Relaxed structures: P63mc GaN(11-20) on I-42d AgGaTe2(101)

3 cells of GaN(11-20) on 2 of AgGaTe2(101), with [1-10-1] along [11-1]; the film is strained by +4.3% and −3.7% in the plane and −0.3% along its normal. The learned potential PET-MAD placed the film on the substrate, for up to three pairs of terminations. DFT then relaxed up to 6 Å on each side of the interface, with the rest of the substrate held and the rest of the film rigid, and the same atoms of each slab alone.

The interface (16 Ag, 88 Ga, 72 N and 32 Te atoms), relaxed in r2SCAN+rVV10:
208
Lattice="-3.1598 6.8112 0 -9.4794 -6.8112 0 0 0 53.76" pbc="T T F"
Te -7.819 -5.548 6.828
Te -4.66 1.263 6.828
Te -7.886 -1.323 7.769
Te -4.727 5.488 7.769
Ga -6.712 -3.6 8.038
Ga -3.552 3.211 8.038
Ga -9.507 -6.21 8.696
Ga -6.348 0.601 8.696
Te -7.775 2.736 9.46
Te -1.456 2.736 9.46
Ag -9.338 -1.855 10.076
Ag -3.018 -1.855 10.076
Te -11.207 0.058 10.836
Te -4.888 0.058 10.836
Ag -9.51 2.126 11.54
Ag -3.191 2.126 11.54
Te -7.899 -2.535 12.354
Te -4.74 4.276 12.354
Ga -6.32 -0.518 12.955
Ga -3.16 6.293 12.955
Te -7.788 1.551 13.655
Te -1.468 1.551 13.655
Ga -9.479 -3.191 14.354
Ga -6.32 3.62 14.354
Te -11.059 -1.174 14.955
Te -4.74 -1.173 14.955
Ag -9.479 0.948 15.754
Ag -3.16 0.948 15.754
Te -8.011 -3.794 16.454
Te -4.852 3.017 16.454
Ag -6.32 -1.725 17.154
Ag -3.16 5.086 17.154
Te -7.899 0.396 17.953
Te -1.58 0.396 17.953
Ga -9.479 -4.398 18.553
Ga -6.32 2.414 18.553
Te -10.947 -2.328 19.253
Te -4.628 -2.328 19.253
Ga -9.479 -0.259 19.953
Ga -3.16 -0.259 19.953
Te -7.899 -5.053 20.554
Te -4.74 1.758 20.554
Ag -6.32 -2.932 21.352
Ag -3.16 3.88 21.352
Te -8.011 -0.863 22.052
Te -1.692 -0.862 22.052
Ag -9.479 -5.604 22.752
Ag -6.32 1.207 22.752
Te -1.584 3.312 23.52
Te -7.884 3.376 23.51
Ga -9.479 -1.481 24.161
Ga -3.116 -1.465 24.174
Te -4.748 0.482 24.892
Te -10.834 0.675 24.925
Ga -3.247 2.562 25.453
Ga -6.155 -4.068 25.64
Te -4.343 4.9 25.987
Te -8.031 -2.154 26.278
Ag -6.7 0.136 26.964
Ag -11.97 0.044 27.289
Te -1.802 1.589 27.332
Te -7.348 2.749 27.33
Ag -10.172 -2.719 27.844
Ag -3.065 -1.434 27.862
N -9.045 -6.481 29.522
Ga -5.54 -3.388 29.525
N -6.874 -2.027 29.531
N -4.144 -0.437 29.495
Ga -3.399 1.316 29.473
N -4.793 2.586 29.516
N -9.523 1.74 29.611
Ga -3.958 4.21 29.635
N -2.064 4.228 29.609
Ga -6.029 -0.395 29.651
Ga -8.159 -4.868 29.781
Ga -10.795 -0.89 29.77
Ga -8.034 -2.115 31.048
Ga -5.952 2.426 31.019
N -8.952 -3.816 31.13
Ga -10.889 -3.631 31.089
Ga -3.515 -1.393 31.053
Ga -0.752 0.168 31.051
N -6.782 0.677 31.065
Ga -8.735 0.904 31.1
N -2.212 1.435 31.061
N -7.464 3.66 31.063
N -4.715 5.24 31.079
N -9.515 -0.857 31.159
Ga -3.35 1.289 32.649
Ga -8.229 -4.772 32.707
Ga -5.435 -3.255 32.66
N -6.935 -1.991 32.682
Ga -10.713 -0.987 32.713
N -4.168 -0.464 32.659
Ga -6.124 -0.236 32.678
N -12.213 0.288 32.653
N -9.432 1.814 32.705
N -4.845 2.554 32.668
N -2.079 4.089 32.69
Ga -4.037 4.304 32.68
Ga -8.073 -2.117 34.249
Ga -3.504 -1.366 34.247
Ga -0.709 0.156 34.243
N -2.21 1.413 34.244
Ga -5.971 2.426 34.244
N -8.922 -3.856 34.263
Ga -10.883 -3.645 34.256
N -9.569 -0.852 34.272
N -6.804 0.68 34.252
Ga -8.759 0.904 34.264
N -7.466 3.689 34.255
N -4.704 5.225 34.253
Ga -8.242 -4.771 35.835
Ga -5.446 -3.252 35.835
N -6.946 -1.987 35.835
Ga -10.712 -0.981 35.835
N -4.174 -0.456 35.835
Ga -6.135 -0.23 35.835
N -12.213 0.283 35.835
Ga -3.34 1.289 35.835
N -9.44 1.814 35.835
N -4.84 2.554 35.835
N -2.067 4.084 35.835
Ga -4.029 4.31 35.835
N -8.913 -3.862 37.422
Ga -10.875 -3.636 37.422
Ga -8.079 -2.116 37.422
Ga -3.502 -1.366 37.422
N -9.579 -0.852 37.422
Ga -0.706 0.154 37.422
N -6.807 0.679 37.422
Ga -8.768 0.905 37.422
N -2.207 1.418 37.422
Ga -5.973 2.425 37.422
N -7.473 3.689 37.422
N -4.7 5.22 37.422
Ga -8.242 -4.771 39.009
Ga -5.446 -3.252 39.009
N -6.946 -1.987 39.008
Ga -10.712 -0.981 39.009
N -4.174 -0.456 39.009
Ga -6.135 -0.23 39.009
N -12.213 0.283 39.008
Ga -3.34 1.289 39.009
N -9.44 1.814 39.009
N -4.84 2.554 39.008
N -2.067 4.084 39.009
Ga -4.029 4.31 39.009
N -8.913 -3.862 40.596
Ga -10.875 -3.636 40.596
Ga -8.079 -2.116 40.596
Ga -3.502 -1.366 40.596
N -9.579 -0.852 40.595
Ga -0.706 0.154 40.596
N -6.807 0.679 40.596
Ga -8.768 0.905 40.596
N -2.207 1.418 40.595
Ga -5.973 2.425 40.596
N -7.473 3.689 40.595
N -4.7 5.22 40.596
Ga -8.242 -4.771 42.183
Ga -5.446 -3.252 42.182
N -6.946 -1.987 42.182
Ga -10.712 -0.981 42.182
N -4.174 -0.456 42.183
Ga -6.135 -0.23 42.183
N -12.213 0.283 42.182
Ga -3.34 1.289 42.182
N -9.44 1.814 42.183
N -4.84 2.554 42.182
N -2.067 4.084 42.183
Ga -4.029 4.31 42.183
Ga -10.871 -3.643 43.743
Ga -8.088 -2.12 43.741
Ga -3.498 -1.372 43.743
Ga -0.715 0.151 43.741
Ga -8.765 0.898 43.743
Ga -5.981 2.421 43.741
N -8.908 -3.873 43.772
N -9.589 -0.853 43.771
N -6.801 0.668 43.772
N -2.216 1.418 43.771
N -7.482 3.688 43.771
N -4.695 5.209 43.772
Ga -8.227 -4.786 45.395
Ga -5.462 -3.242 45.399
N -6.948 -1.987 45.358
Ga -10.728 -0.971 45.399
N -4.172 -0.447 45.354
Ga -6.12 -0.245 45.395
N -12.214 0.283 45.358
Ga -3.356 1.299 45.399
N -9.439 1.823 45.354
N -4.842 2.554 45.358
N -2.066 4.093 45.354
Ga -4.014 4.296 45.395
Ga -10.737 -3.809 46.701
Ga -8.312 -2.145 46.698
Ga -3.365 -1.539 46.701
Ga -0.939 0.125 46.698
Ga -8.631 0.732 46.701
Ga -6.205 2.395 46.698
N -8.895 -3.864 46.935
N -4.316 -3.086 46.933
N -9.582 -0.815 46.933
N -6.788 0.677 46.935
N -2.21 1.455 46.933
N -4.681 5.218 46.935

The strained slab of P63mc GaN(11-20) alone (72 Ga and 72 N atoms), relaxed in r2SCAN+rVV10:
144
Lattice="-3.1598 6.8112 0 -9.4794 -6.8112 0 0 0 30.72" pbc="T T F"
N -9.048 -6.487 6.651
N -6.942 -1.946 6.651
N -4.158 -0.448 6.651
N -9.425 1.823 6.651
N -4.835 2.595 6.651
N -2.052 4.093 6.651
Ga -8.11 -4.93 6.866
Ga -5.665 -3.274 6.865
Ga -10.931 -1.004 6.865
Ga -6.004 -0.389 6.866
Ga -3.558 1.267 6.865
Ga -3.897 4.152 6.866
N -8.913 -3.841 8.226
Ga -10.86 -3.64 8.182
Ga -8.09 -2.098 8.178
Ga -3.487 -1.369 8.182
N -9.575 -0.843 8.222
Ga -0.717 0.172 8.178
N -6.807 0.7 8.226
Ga -8.753 0.901 8.182
N -2.202 1.427 8.222
Ga -5.983 2.442 8.178
N -7.468 3.698 8.222
N -4.7 5.241 8.226
Ga -8.237 -4.769 9.831
Ga -5.452 -3.248 9.831
N -6.952 -1.979 9.811
Ga -10.719 -0.978 9.831
N -4.168 -0.458 9.811
Ga -6.13 -0.228 9.831
N -12.218 0.291 9.811
Ga -3.346 1.293 9.831
N -9.435 1.813 9.811
N -4.845 2.562 9.811
N -2.062 4.083 9.811
Ga -4.024 4.313 9.831
N -8.916 -3.851 11.398
Ga -10.874 -3.63 11.392
Ga -8.078 -2.11 11.39
Ga -3.501 -1.36 11.392
N -9.575 -0.846 11.397
Ga -0.705 0.161 11.39
N -6.809 0.689 11.398
Ga -8.768 0.911 11.392
N -2.202 1.425 11.397
Ga -5.971 2.431 11.39
N -7.468 3.695 11.397
N -4.703 5.23 11.398
Ga -8.241 -4.764 12.976
Ga -5.445 -3.245 12.976
N -6.946 -1.98 12.976
Ga -10.712 -0.974 12.976
N -4.173 -0.45 12.976
Ga -6.135 -0.224 12.976
N -12.212 0.29 12.976
Ga -3.339 1.296 12.976
N -9.439 1.821 12.976
N -4.839 2.56 12.976
N -2.066 4.091 12.976
Ga -4.028 4.317 12.976
N -8.912 -3.855 14.563
Ga -10.874 -3.629 14.563
Ga -8.078 -2.109 14.563
Ga -3.501 -1.359 14.563
N -9.579 -0.845 14.563
Ga -0.706 0.161 14.563
N -6.806 0.686 14.563
Ga -8.768 0.912 14.563
N -2.206 1.425 14.563
Ga -5.972 2.431 14.563
N -7.472 3.696 14.563
N -4.699 5.226 14.563
Ga -5.445 -3.245 16.15
N -6.946 -1.98 16.15
Ga -10.712 -0.974 16.15
N -12.212 0.29 16.15
Ga -3.339 1.296 16.15
N -4.839 2.56 16.15
Ga -8.241 -4.764 16.15
N -4.173 -0.45 16.15
Ga -6.135 -0.224 16.15
N -9.439 1.821 16.15
N -2.066 4.091 16.15
Ga -4.028 4.317 16.15
N -8.912 -3.855 17.737
Ga -10.874 -3.629 17.737
Ga -8.078 -2.109 17.737
Ga -3.501 -1.359 17.737
N -9.579 -0.845 17.737
Ga -0.706 0.161 17.737
N -6.806 0.686 17.737
Ga -8.768 0.912 17.737
N -2.206 1.425 17.737
Ga -5.972 2.431 17.737
N -7.472 3.696 17.737
N -4.699 5.226 17.737
Ga -8.241 -4.764 19.324
Ga -5.445 -3.245 19.324
N -6.946 -1.98 19.324
Ga -10.712 -0.974 19.324
N -4.173 -0.45 19.324
Ga -6.135 -0.224 19.324
N -12.212 0.29 19.324
Ga -3.339 1.296 19.324
N -9.439 1.821 19.324
N -4.839 2.56 19.324
N -2.066 4.091 19.324
Ga -4.028 4.317 19.324
N -8.907 -3.866 20.913
Ga -10.87 -3.636 20.884
Ga -8.087 -2.113 20.882
Ga -3.497 -1.365 20.884
N -9.588 -0.846 20.913
Ga -0.714 0.158 20.882
N -6.8 0.675 20.913
Ga -8.764 0.905 20.884
N -2.215 1.425 20.913
Ga -5.981 2.428 20.882
N -7.482 3.695 20.913
N -4.694 5.216 20.913
Ga -8.226 -4.779 22.537
Ga -5.461 -3.235 22.54
N -6.947 -1.98 22.499
Ga -10.727 -0.964 22.54
N -4.171 -0.44 22.495
Ga -6.119 -0.238 22.537
N -12.214 0.29 22.499
Ga -3.355 1.306 22.54
N -9.438 1.83 22.495
N -4.841 2.56 22.499
N -2.065 4.1 22.495
Ga -4.013 4.303 22.537
Ga -10.737 -3.802 23.842
Ga -8.311 -2.139 23.84
Ga -3.364 -1.532 23.842
Ga -0.938 0.132 23.84
Ga -8.63 0.739 23.842
Ga -6.205 2.402 23.84
N -8.894 -3.857 24.076
N -4.315 -3.079 24.074
N -9.582 -0.808 24.074
N -6.787 0.684 24.076
N -2.209 1.462 24.074
N -4.681 5.225 24.076

The interface (16 Ag, 88 Ga, 72 N and 32 Te atoms), relaxed in r2SCAN+rVV10:
208
Lattice="-3.1598 6.8112 0 -9.4794 -6.8112 0 0 0 53.76" pbc="T T F"
Te -5.369 -2.787 6.765
Te -2.209 4.024 6.765
Ag -9.644 -4.25 7.489
Ag -6.484 2.561 7.489
Ag -9.834 -1.406 8.194
Ag -3.514 -1.406 8.194
Te -10.905 1.196 8.677
Te -4.585 1.196 8.677
Ga -6.234 -3.451 9.126
Ga -3.075 3.361 9.126
Te -7.75 -1.418 9.941
Te -4.59 5.393 9.941
Ga -9.465 -6.113 10.618
Ga -6.306 0.698 10.618
Te -7.892 2.707 11.207
Te -1.572 2.707 11.207
Ag -9.479 -1.984 12.024
Ag -3.16 -1.984 12.024
Te -11.171 0.085 12.723
Te -4.852 0.085 12.723
Ag -9.479 2.154 13.423
Ag -3.16 2.154 13.423
Te -7.899 -2.535 14.222
Te -4.74 4.276 14.222
Ga -6.32 -0.518 14.823
Ga -3.16 6.293 14.823
Te -7.788 1.551 15.523
Te -1.468 1.551 15.523
Ga -9.479 -3.191 16.222
Ga -6.32 3.62 16.222
Te -11.059 -1.174 16.823
Te -4.74 -1.173 16.823
Ag -9.479 0.948 17.622
Ag -3.16 0.948 17.622
Te -8.011 -3.794 18.322
Te -4.852 3.017 18.322
Ag -6.32 -1.725 19.021
Ag -3.16 5.086 19.021
Te -7.899 0.396 19.82
Te -1.58 0.396 19.82
Ga -9.479 -4.398 20.421
Ga -6.32 2.414 20.421
Te -10.947 -2.328 21.121
Te -4.628 -2.328 21.121
Ga -9.479 -0.259 21.821
Ga -3.16 -0.259 21.821
Te -7.899 -5.053 22.421
Te -4.74 1.758 22.421
Ag -6.293 -2.944 23.272
Ag -3.023 3.787 23.348
Te -1.638 -0.896 23.864
Te -8.036 -0.846 23.878
Ag -9.457 -5.622 24.615
Ag -6.022 0.937 24.759
Te -7.751 3.088 25.302
Te -10.911 -3.46 25.607
Ga -3.091 -1.634 25.912
Ga -9.495 -1.274 26.043
Ga -6.681 -3.942 26.773
Te -11.147 0.644 26.875
Te -4.364 0.405 26.976
Te -7.255 -1.504 27.417
Ga -2.974 2.491 27.608
Te -4.649 4.411 27.789
N -2.493 2.504 29.511
N -7.11 1.668 29.625
N -9.274 -2.943 29.722
N -4.657 -2.142 29.661
Ga -3.842 -0.489 29.732
Ga -6.42 3.404 29.657
Ga -8.496 -1.23 29.77
N -1.967 -0.426 29.833
N -9.832 0.096 29.761
Ga -11.064 -2.689 29.921
Ga -1.161 1.18 29.911
Ga -8.938 1.696 29.922
Ga -5.761 -2.274 31.195
Ga -11.018 0.012 31.234
N -4.532 0.561 31.205
Ga -6.475 0.747 31.177
Ga -3.726 2.294 31.17
N -5.176 3.557 31.206
Ga -4.406 5.316 31.231
N -9.347 -5.537 31.281
N -6.608 -4.01 31.254
Ga -8.544 -3.788 31.253
N -7.254 -1.022 31.251
N -2.445 5.107 31.266
N -9.245 -2.872 32.848
N -4.639 -2.132 32.822
Ga -8.4 -1.127 32.835
Ga -3.84 -0.377 32.81
N -7.137 1.656 32.815
N -2.54 2.408 32.755
Ga -6.312 3.404 32.807
Ga -11.2 -2.647 32.856
N -1.882 -0.604 32.856
N -9.91 0.132 32.857
Ga -1.045 1.127 32.858
Ga -9.091 1.884 32.861
N -9.379 -5.538 34.414
N -6.612 -3.999 34.415
Ga -8.566 -3.781 34.415
Ga -5.769 -2.256 34.399
N -7.267 -0.997 34.414
Ga -11.045 0.003 34.416
N -4.502 0.536 34.396
Ga -6.462 0.76 34.399
Ga -3.669 2.276 34.386
N -5.169 3.53 34.396
N -2.41 5.072 34.414
Ga -4.371 5.286 34.414
N -9.242 -2.874 35.988
Ga -11.204 -2.648 35.988
N -4.642 -2.135 35.988
Ga -8.408 -1.129 35.988
N -1.87 -0.604 35.988
Ga -3.831 -0.378 35.988
N -9.909 0.136 35.988
Ga -1.036 1.142 35.988
N -7.136 1.666 35.988
Ga -9.098 1.893 35.988
N -2.536 2.406 35.988
Ga -6.302 3.412 35.988
N -9.382 -5.54 37.575
N -6.609 -4.01 37.575
Ga -8.571 -3.784 37.575
Ga -5.775 -2.264 37.575
N -7.275 -1 37.575
Ga -11.041 0.007 37.575
N -4.503 0.531 37.575
Ga -6.464 0.757 37.575
Ga -3.669 2.277 37.575
N -5.169 3.541 37.575
N -2.396 5.072 37.575
Ga -4.358 5.298 37.575
N -9.242 -2.874 39.162
Ga -11.204 -2.648 39.162
N -4.642 -2.135 39.162
Ga -8.408 -1.129 39.162
N -1.87 -0.604 39.162
Ga -3.831 -0.378 39.162
N -9.909 0.136 39.162
Ga -1.036 1.142 39.162
N -7.136 1.666 39.162
Ga -9.098 1.893 39.162
N -2.536 2.406 39.162
Ga -6.302 3.412 39.162
N -9.382 -5.54 40.749
N -6.609 -4.01 40.749
Ga -8.571 -3.784 40.749
Ga -5.775 -2.264 40.749
N -7.275 -1 40.749
Ga -11.041 0.007 40.749
N -4.503 0.531 40.749
Ga -6.464 0.757 40.749
Ga -3.669 2.277 40.749
N -5.169 3.541 40.749
N -2.396 5.072 40.749
Ga -4.358 5.298 40.749
N -9.242 -2.874 42.336
Ga -11.204 -2.648 42.336
N -4.642 -2.135 42.335
Ga -8.408 -1.129 42.336
N -1.87 -0.604 42.336
Ga -3.831 -0.378 42.336
N -9.909 0.136 42.335
Ga -1.036 1.142 42.336
N -7.136 1.666 42.336
Ga -9.098 1.893 42.336
N -2.536 2.406 42.335
Ga -6.302 3.412 42.336
N -9.391 -5.541 43.924
N -6.604 -4.02 43.925
Ga -8.567 -3.79 43.896
Ga -5.784 -2.267 43.894
N -7.285 -1 43.924
Ga -11.05 0.003 43.894
N -4.497 0.521 43.925
Ga -6.461 0.751 43.896
Ga -3.677 2.274 43.894
N -5.178 3.541 43.924
N -2.391 5.062 43.925
Ga -4.354 5.291 43.896
N -9.241 -2.865 45.507
Ga -11.189 -2.663 45.548
N -4.644 -2.135 45.511
N -1.868 -0.595 45.507
Ga -3.816 -0.393 45.548
N -9.91 0.136 45.511
N -7.135 1.676 45.507
Ga -9.082 1.878 45.548
N -2.538 2.406 45.511
Ga -8.424 -1.119 45.552
Ga -1.051 1.152 45.552
Ga -6.318 3.422 45.552
Ga -8.433 -3.957 46.854
Ga -6.008 -2.293 46.852
Ga -11.274 -0.022 46.852
Ga -6.327 0.584 46.854
Ga -3.902 2.248 46.852
Ga -4.22 5.125 46.854
N -9.385 -5.503 47.086
N -6.59 -4.011 47.088
N -7.278 -0.962 47.086
N -4.484 0.53 47.088
N -5.172 3.578 47.086
N -2.377 5.07 47.088
